Relaxed crystal structures

Zr3Tc2Pd (P4/mmm), relaxed in r2SCAN:
{"group": "P4/mmm", "cell": {"a": 3.313, "c": 9.821}, "sites": [["Zr", "1a", 0, 0, 0], ["Zr", "2g", 0, 0, 0.3244], ["Tc", "2h", 0.5, 0.5, 0.171], ["Pd", "1d", 0.5, 0.5, 0.5]]}

Zr3Tc2Pd (P-3m1), relaxed in r2SCAN:
{"group": "P-3m1", "cell": {"a": 4.655, "c": 5.71}, "sites": [["Pd", "1a", 0, 0, 0], ["Tc", "2d", "1/3", "2/3", 0.3311], ["Zr", "1b", 0, 0, 0.5], ["Zr", "2d", "1/3", "2/3", 0.8256]]}

Zr3TcPd2 (P4/mmm), relaxed in r2SCAN:
{"group": "P4/mmm", "cell": {"a": 3.275, "c": 10.223}, "sites": [["Zr", "1a", 0, 0, 0], ["Zr", "2g", 0, 0, 0.3439], ["Pd", "2h", 0.5, 0.5, 0.1765], ["Tc", "1d", 0.5, 0.5, 0.5]]}
